Relaxed structures: Fm-3m Xe(110) on F-43m AlSb(110)

2 cells of Xe(110) on 2 of AlSb(110), with [1-12] along [1-1-2]; the film is strained by +0.7% and +0.7% in the plane and −0.1% along its normal. The learned potential PET-MAD placed the film on the substrate, for up to three pairs of terminations. DFT then relaxed up to 6 Å on each side of the interface, with the rest of the substrate held and the rest of the film rigid, and the same atoms of each slab alone.

The interface (Al22Sb22Xe18), relaxed in r2SCAN+rVV10:
62
Lattice="4.3594 6.1652 0 -4.3594 6.1652 0 0 0 56" pbc="T T F"
Sb -2.184 7.9 6.879
Sb 2.175 7.9 6.879
Al -0.007 0.486 7.689
Al -0.007 6.652 7.689
Al -2.177 9.221 9.207
Al 2.182 9.221 9.207
Sb 0.002 4.606 9.345
Sb 0.002 10.772 9.345
Al -0.001 0.02 11.505
Al -0.001 6.186 11.505
Sb -2.178 7.736 11.46
Sb 2.181 7.736 11.46
Al -2.18 3.083 13.662
Al 2.18 3.083 13.662
Sb 0 4.624 13.662
Sb 0 10.789 13.662
Al 0 0 15.842
Al 0 6.165 15.842
Sb -2.18 7.707 15.842
Sb 2.18 7.707 15.842
Al -2.18 3.083 18.021
Al 2.18 3.083 18.021
Sb 0 4.624 18.021
Sb 0 10.789 18.021
Al 0 0 20.201
Al 0 6.165 20.201
Sb -2.18 7.707 20.201
Sb 2.18 7.707 20.201
Al -2.18 3.083 22.381
Al 2.18 3.083 22.381
Sb 0 4.624 22.381
Sb 0 10.789 22.381
Al 0.001 0.004 24.548
Al 0.002 6.169 24.548
Sb -2.178 7.727 24.586
Sb 2.182 7.727 24.585
Sb 0.003 4.583 26.71
Sb 0.005 10.748 26.71
Al -2.176 9.201 26.834
Al 2.183 9.2 26.834
Al 0.002 0.43 28.416
Al 0.005 6.596 28.415
Sb -2.175 7.885 29.165
Sb 2.184 7.888 29.168
Xe 0.025 4.671 31.499
Xe 0.026 10.841 31.498
Xe -2.127 7.721 33.682
Xe 2.231 7.711 33.683
Xe 0.075 4.616 35.884
Xe 0.078 10.784 35.882
Xe -2.094 7.696 38.044
Xe 2.265 7.696 38.044
Xe 0.085 4.613 40.206
Xe 0.085 10.778 40.206
Xe -2.094 7.696 42.368
Xe 2.265 7.696 42.368
Xe 0.093 4.615 44.576
Xe 0.093 10.78 44.576
Xe -2.087 7.706 46.745
Xe 2.272 7.706 46.745
Xe 0.051 4.622 48.976
Xe 0.051 10.788 48.976

The strained slab of Fm-3m Xe(110) alone (Xe18), relaxed in r2SCAN+rVV10:
18
Lattice="4.3594 6.1652 0 -4.3594 6.1652 0 0 0 30.72" pbc="T T F"
Xe 0.099 4.627 6.574
Xe 0.099 10.747 6.573
Xe -2.089 7.685 8.818
Xe 2.291 7.681 8.82
Xe 0.11 4.612 11.009
Xe 0.112 10.758 11.005
Xe -2.069 7.687 13.214
Xe 2.291 7.687 13.214
Xe 0.111 4.604 15.377
Xe 0.111 10.769 15.377
Xe -2.069 7.687 17.539
Xe 2.291 7.687 17.539
Xe 0.119 4.606 19.747
Xe 0.119 10.771 19.747
Xe -2.062 7.697 21.916
Xe 2.298 7.697 21.916
Xe 0.076 4.613 24.147
Xe 0.076 10.779 24.147
